Relaxed structures: Fm-3m BaO(100) on I41/amd In2S3(001)

4 cells of BaO(100) on 1 of In2S3(001), with [01-1] along [010]; the film is strained by −2.0% and −2.0% in the plane and +1.7% along its normal. The learned potential PET-MAD placed the film on the substrate, for up to three pairs of terminations. DFT then relaxed up to 6 Å on each side of the interface, with the rest of the substrate held and the rest of the film rigid, and the same atoms of each slab alone.

The interface (28 Ba, 24 In, 28 O and 36 S atoms), relaxed in r2SCAN+rVV10:
116
Lattice="7.6427 0 0 0 7.6427 0 0 0 56" pbc="T T F"
S 2.119 3.824 7.108
S 5.523 3.818 7.111
S 5.576 0 7.547
S 2.061 7.64 7.546
In 3.817 1.911 7.673
In 3.82 5.731 7.67
In -0.001 3.821 8.439
In 1.831 0 10.085
In 5.814 0.002 10.085
S 0.002 1.899 10.091
S 7.642 5.744 10.089
S 3.823 1.803 10.197
S 3.821 5.841 10.196
In 3.821 3.821 11.576
S 1.841 0 12.644
S 5.802 0 12.644
In 0 1.763 12.777
In 0 5.88 12.777
S 1.741 3.821 12.92
S 5.902 3.821 12.92
S 0 2.08 15.398
S 0 5.562 15.398
In 2.058 3.821 15.541
In 5.584 3.821 15.541
S 3.821 1.98 15.673
S 3.821 5.662 15.673
In 0 0 16.742
S 1.961 0 18.249
S 5.682 0 18.249
In 3.821 1.911 18.22
S 1.961 3.821 18.19
S 5.682 3.821 18.19
In 3.821 5.732 18.22
In 0 3.821 19.698
S 3.821 1.841 20.766
S 3.821 5.802 20.766
In 2.058 0 20.899
In 5.584 0 20.899
S 0 1.741 21.042
S 0 5.902 21.042
S 1.741 0 23.52
S 5.902 0 23.52
In 0 2.058 23.663
In 0 5.584 23.663
S 1.841 3.821 23.795
S 5.802 3.821 23.795
In 3.821 0 24.918
S 0.001 2.023 26.323
In 1.975 3.821 26.319
In 5.669 3.822 26.319
S 0.002 5.62 26.323
S 3.822 1.967 26.452
S 3.821 5.675 26.452
In 0.003 0 27.723
S 2.022 3.822 28.926
S 5.626 3.822 28.924
S 2.092 0 29.045
S 5.553 0.001 29.04
In 3.824 1.983 29.317
In 3.824 5.661 29.317
O 3.829 1.939 31.523
O 3.829 5.704 31.522
Ba 1.815 3.821 31.958
Ba 5.846 3.82 31.954
Ba 1.842 7.641 32.056
Ba 5.826 7.641 32.05
O 0.009 1.898 32.392
O 0.009 5.743 32.392
O 1.99 -0.001 34.884
O 5.673 -0.001 34.883
Ba 0.01 1.918 34.924
Ba 3.832 1.919 34.892
O 1.984 3.821 34.859
O 5.679 3.821 34.861
Ba 0.01 5.722 34.924
Ba 3.832 5.723 34.897
Ba 1.921 0 37.694
Ba 5.743 0 37.694
O 0.011 1.91 37.694
O 3.832 1.91 37.694
Ba 1.921 3.821 37.694
Ba 5.743 3.821 37.694
O 0.011 5.732 37.694
O 3.832 5.732 37.694
O 1.921 0 40.499
O 5.743 0 40.499
Ba 0.011 1.91 40.499
Ba 3.832 1.91 40.499
O 1.921 3.821 40.499
O 5.743 3.821 40.499
Ba 0.011 5.732 40.499
Ba 3.832 5.732 40.499
Ba 1.921 0 43.303
Ba 5.743 0 43.303
O 0.011 1.91 43.303
O 3.832 1.91 43.303
Ba 1.921 3.821 43.303
Ba 5.743 3.821 43.303
O 0.011 5.732 43.303
O 3.832 5.732 43.303
Ba 0.013 1.913 46.12
Ba 3.834 1.913 46.12
Ba 0.013 5.735 46.12
Ba 3.834 5.735 46.12
O 1.918 0.004 46.183
O 5.739 0.004 46.183
O 1.918 3.826 46.183
O 5.739 3.826 46.183
O 0.009 1.904 48.739
O 3.83 1.904 48.739
O 0.009 5.726 48.739
O 3.83 5.726 48.739
Ba 1.922 3.819 48.903
Ba 5.744 3.819 48.903
Ba 1.922 7.641 48.903
Ba 5.744 7.641 48.903

The strained slab of Fm-3m BaO(100) alone (28 Ba and 28 O atoms), relaxed in r2SCAN+rVV10:
56
Lattice="7.6427 0 0 0 7.6427 0 0 0 30.24" pbc="T T F"
Ba 1.927 0.001 6.726
Ba 5.748 0.001 6.726
Ba 1.926 3.823 6.726
Ba 5.747 3.822 6.726
O 0.013 1.911 6.882
O 3.835 1.911 6.882
O 0.014 5.732 6.882
O 3.835 5.731 6.882
O 1.925 0.002 9.409
O 5.747 0.002 9.409
O 1.926 3.824 9.409
O 5.747 3.823 9.409
Ba 0.015 1.912 9.504
Ba 3.837 1.912 9.504
Ba 0.016 5.733 9.504
Ba 3.837 5.733 9.504
Ba 1.926 0.001 12.32
Ba 5.748 0.001 12.32
O 0.016 1.912 12.32
O 3.837 1.912 12.32
Ba 1.926 3.823 12.32
Ba 5.748 3.823 12.32
O 0.016 5.733 12.32
O 3.837 5.733 12.32
O 1.926 0.001 15.124
O 5.748 0.001 15.124
Ba 0.016 1.912 15.124
Ba 3.837 1.912 15.124
O 1.926 3.823 15.124
O 5.748 3.823 15.124
Ba 0.016 5.733 15.124
Ba 3.837 5.733 15.124
Ba 1.926 0.001 17.928
Ba 5.748 0.001 17.928
O 0.016 1.912 17.928
O 3.837 1.912 17.928
Ba 1.926 3.823 17.928
Ba 5.748 3.823 17.928
O 0.016 5.733 17.928
O 3.837 5.733 17.928
Ba 0.018 1.915 20.745
Ba 3.839 1.915 20.745
Ba 0.018 5.736 20.745
Ba 3.839 5.736 20.745
O 1.923 0.006 20.808
O 5.744 0.006 20.808
O 1.923 3.827 20.808
O 5.744 3.827 20.808
O 0.014 1.906 23.364
O 3.835 1.906 23.364
O 0.014 5.727 23.364
O 3.835 5.727 23.364
Ba 1.927 0 23.528
Ba 5.749 0 23.528
Ba 1.927 3.821 23.528
Ba 5.749 3.821 23.528
